Relaxed structures: In0.375Al0.1875Ga0.4375As/InAs0.25P0.75 on InP(001)

Each layer is strained to the substrate's lattice, and an alloy is one quasirandom cell.

A superlattice of the two layers (Al5As30Ga12In31P18), relaxed in r2SCAN:
96
Lattice="8.3226 0 0 0 8.3226 0 0 0 35.2033" pbc="T T T"
Al 0.006 4.215 0.703
Ga 4.156 4.175 0.687
Al 0.015 8.264 0.745
Ga 4.146 8.302 0.726
As 6.24 4.241 2.014
As 2.086 4.165 2.061
As 6.238 8.231 2.079
As 2.086 8.321 2.142
Ga 2.087 2.123 3.493
In 6.243 2.108 3.533
Ga 2.092 6.203 3.483
Ga 6.231 6.2 3.486
As 0.004 6.144 4.848
As 4.157 6.152 4.866
As 0.123 2.176 4.974
As 4.046 2.176 4.976
Al 0.033 4.199 6.374
Ga 4.119 4.202 6.382
In 0.044 8.282 6.384
In 4.119 8.29 6.397
As 6.243 4.166 7.699
As 2.073 4.274 7.821
As 6.246 0.007 7.889
As 2.079 8.218 8.012
In 2.077 2.13 9.385
In 6.241 2.137 9.383
Ga 2.082 6.199 9.387
In 6.245 6.196 9.379
As 0.109 6.215 10.867
As 4.057 6.214 10.859
As 4.157 2.1 10.973
As 8.322 2.099 10.982
Al 0.029 8.287 12.249
Al 0.032 4.191 12.286
Ga 4.118 4.193 12.297
Ga 4.12 8.283 12.261
As 6.241 4.272 13.574
As 6.242 8.213 13.562
As 2.072 4.161 13.712
As 2.071 8.321 13.684
In 6.24 2.084 15.032
Ga 6.241 6.237 15.042
Ga 2.083 2.076 15.09
Ga 2.077 6.246 15.077
As 4.172 6.236 16.415
As 8.308 6.237 16.433
As 0.081 2.086 16.513
As 4.08 2.086 16.514
In 4.19 8.29 18.032
In 8.292 8.301 18.048
In 0.012 4.183 18.084
In 4.149 4.194 18.069
P 6.234 4.171 19.548
P 2.089 4.189 19.578
As 2.088 8.297 19.578
P 6.233 8.314 19.553
In 6.201 2.083 21.029
In 2.125 2.122 21.069
In 2.083 6.203 21.131
In 6.24 6.24 21.062
P 4.174 2.086 22.584
As 8.314 2.085 22.579
P 4.179 6.237 22.575
P 8.306 6.236 22.572
In 4.171 4.171 24.069
In 8.316 4.209 24.106
In 4.165 8.313 24.062
In 8.321 8.274 24.099
P 2.091 4.187 25.563
P 6.234 4.187 25.566
P 2.091 8.296 25.565
P 6.234 8.297 25.569
In 2.082 2.081 27.009
In 6.243 2.087 27
In 2.087 6.24 27.097
In 6.237 6.235 27.088
As 4.17 2.093 28.582
As 8.316 2.093 28.58
P 4.169 6.229 28.579
P 8.317 6.229 28.579
In 4.166 4.209 30.131
In 8.319 4.203 30.139
In 4.206 8.275 30.082
In 8.278 8.281 30.09
P 2.087 4.178 31.617
P 6.237 4.184 31.631
As 2.086 8.312 31.603
P 6.236 8.3 31.618
In 2.124 2.117 33.121
In 6.2 2.075 33.083
In 2.084 6.212 33.148
In 6.241 6.248 33.144
P 4.172 2.075 34.648
P 0.01 6.247 34.64
P 4.153 6.245 34.635
As 8.313 2.072 34.655
